Relaxed structures: Fm-3m TaC(100) on P4/mbm RbAlF4(001)

5 cells of TaC(100) on 2 of RbAlF4(001), with [031] along [110]; the film is strained by +1.9% and +1.9% in the plane and −0.3% along its normal. The learned potential PET-MAD placed the film on the substrate, for up to three pairs of terminations. DFT then relaxed up to 6 Å on each side of the interface, with the rest of the substrate held and the rest of the film rigid, and the same atoms of each slab alone.

The interface (12 Al, 30 C, 48 F, 12 Rb and 30 Ta atoms), relaxed in r2SCAN+rVV10:
132
Lattice="5.0745 5.0745 0 -5.0745 5.0745 0 0 0 46.08" pbc="T T F"
Rb -0.005 2.533 6.975
Rb -0.005 7.608 6.975
F 2.532 2.54 7.773
F -0.01 5.07 7.773
F 5.064 5.07 7.773
F 2.532 7.615 7.773
F -1.023 1.52 9.537
Al 2.531 2.537 9.542
F 1.009 3.552 9.54
Al -0.007 5.074 9.542
Al 5.068 5.074 9.542
F -3.575 6.105 9.541
F 1.499 6.105 9.541
F -1.023 6.595 9.537
Al 2.531 7.612 9.542
F 1.009 8.627 9.54
F -1.512 4.043 9.552
F 3.562 4.043 9.552
F -0.003 0.003 11.303
F 2.53 2.534 11.304
F -0.003 5.077 11.303
F 2.53 7.608 11.304
Rb 0 2.537 12.69
Rb -2.537 5.074 12.69
Rb 2.537 5.074 12.69
Rb 0 7.612 12.69
F 0 0 14.044
F -2.537 2.537 14.044
F 2.537 2.537 14.044
F 0 5.074 14.044
Al 0 0 15.807
F -1.022 1.515 15.807
Al -2.537 2.537 15.807
Al 2.537 2.537 15.807
F 1.022 3.559 15.807
F -1.515 4.053 15.807
F 3.559 4.053 15.807
Al 0 5.074 15.807
F -3.559 6.096 15.807
F 1.515 6.096 15.807
F -1.022 6.59 15.807
F 1.022 8.634 15.807
F 0 0 17.569
F -2.537 2.537 17.569
F 2.537 2.537 17.569
F 0 5.074 17.569
Rb 0 2.537 18.923
Rb -2.537 5.074 18.923
Rb 2.537 5.074 18.923
Rb 0 7.612 18.923
F -0.007 0.018 20.288
F -2.524 2.53 20.288
F -0.005 5.069 20.287
F -2.535 7.608 20.287
Al 0 0.001 22.05
F 1.035 3.567 22.036
F 3.551 4.061 22.042
Al 0 5.07 22.05
F -3.548 6.086 22.049
F 1.523 6.084 22.039
F -1.033 6.574 22.041
Al -2.534 7.61 22.05
F 1.03 8.645 22.015
F -1.037 1.503 22.063
F -1.527 4.061 22.052
Al 2.533 7.611 22.05
F 0.003 5.067 23.814
F -2.53 7.612 23.814
F 2.51 7.62 23.814
F 0.011 10.136 23.814
Rb -2.53 5.08 24.591
Rb 2.545 5.079 24.574
C 1.554 2.009 27.921
C -1.493 3.029 27.922
C 2.568 5.057 27.915
C -0.479 6.071 27.922
C 0.541 9.117 27.922
Ta -0.472 0.999 28.088
Ta 0.533 4.04 28.088
Ta -2.507 5.056 28.112
Ta 1.552 7.091 28.088
Ta -1.49 8.097 28.087
C -0.476 0.997 30.143
C 0.538 4.042 30.143
C 1.554 7.086 30.144
C -1.492 8.101 30.143
Ta 1.552 2.017 30.21
Ta -1.49 3.023 30.211
C -2.507 5.056 30.158
Ta 2.568 5.056 30.202
Ta -0.473 6.072 30.21
Ta 0.534 9.115 30.21
Ta -0.478 0.997 32.359
C 1.553 2.012 32.405
C -1.491 3.026 32.405
Ta 0.539 4.038 32.359
Ta -2.505 5.057 32.362
C 2.568 5.057 32.403
C -0.477 6.071 32.405
Ta 1.552 7.084 32.359
Ta -1.491 8.105 32.359
C 0.538 9.116 32.405
C -0.477 0.997 34.596
Ta 1.553 2.012 34.596
Ta -1.492 3.026 34.596
C 0.538 4.041 34.596
C -2.506 5.056 34.596
Ta 2.568 5.056 34.596
Ta -0.477 6.071 34.596
C 1.553 7.086 34.596
C -1.492 8.101 34.596
Ta 0.538 9.116 34.596
Ta -0.476 0.996 36.76
C 1.554 2.01 36.832
C -1.49 3.025 36.832
Ta 0.539 4.04 36.76
Ta -2.506 5.055 36.76
C 2.569 5.054 36.832
C -0.475 6.069 36.832
Ta 1.554 7.085 36.76
Ta -1.491 8.1 36.76
C 0.539 9.114 36.832
Ta 1.557 2.014 38.88
Ta -1.488 3.028 38.88
Ta 2.571 5.058 38.88
Ta -0.473 6.073 38.88
Ta 0.542 9.118 38.88
C -0.473 0.996 39.09
C 0.542 4.041 39.09
C -2.503 5.056 39.09
C 1.557 7.086 39.09
C -1.488 8.101 39.09

The strained slab of Fm-3m TaC(100) alone (30 C and 30 Ta atoms), relaxed in r2SCAN+rVV10:
60
Lattice="5.0745 5.0745 0 -5.0745 5.0745 0 0 0 25.6" pbc="T T F"
C 1.553 2.013 7.227
C -1.491 3.028 7.227
C 2.568 5.058 7.227
C -0.476 6.073 7.227
C 0.538 9.117 7.227
Ta -0.476 0.998 7.402
Ta 0.539 4.043 7.402
Ta -2.506 5.058 7.402
Ta 1.554 7.088 7.402
Ta -1.491 8.102 7.402
C -0.476 0.998 9.455
Ta 1.553 2.013 9.518
Ta -1.491 3.028 9.518
C 0.538 4.043 9.455
C -2.506 5.057 9.455
Ta 2.568 5.058 9.518
Ta -0.477 6.073 9.518
C 1.553 7.087 9.455
C -1.491 8.102 9.455
Ta 0.538 9.117 9.518
Ta -0.476 1 11.668
C 1.554 2.016 11.713
C -1.49 3.03 11.713
Ta 0.539 4.045 11.668
Ta -2.505 5.06 11.668
C 2.569 5.06 11.713
C -0.476 6.075 11.713
Ta 1.554 7.09 11.668
Ta -1.49 8.105 11.668
C 0.539 9.12 11.713
C -0.476 0.998 13.904
Ta 1.554 2.013 13.904
Ta -1.491 3.028 13.904
C 0.539 4.043 13.904
C -2.506 5.058 13.904
Ta 2.569 5.058 13.904
Ta -0.476 6.073 13.904
C 1.554 7.088 13.904
C -1.491 8.102 13.904
Ta 0.539 9.117 13.904
Ta -0.476 0.997 16.069
C 1.555 2.011 16.14
C -1.49 3.026 16.14
Ta 0.539 4.042 16.069
Ta -2.505 5.057 16.069
C 2.57 5.056 16.14
C -0.475 6.071 16.14
Ta 1.554 7.087 16.069
Ta -1.491 8.101 16.069
C 0.54 9.115 16.14
Ta 1.557 2.015 18.189
Ta -1.488 3.03 18.189
Ta 2.572 5.06 18.189
Ta -0.473 6.074 18.189
Ta 0.542 9.119 18.189
C -0.473 0.998 18.399
C 0.542 4.042 18.399
C -2.503 5.057 18.399
C 1.557 7.087 18.399
C -1.488 8.102 18.399
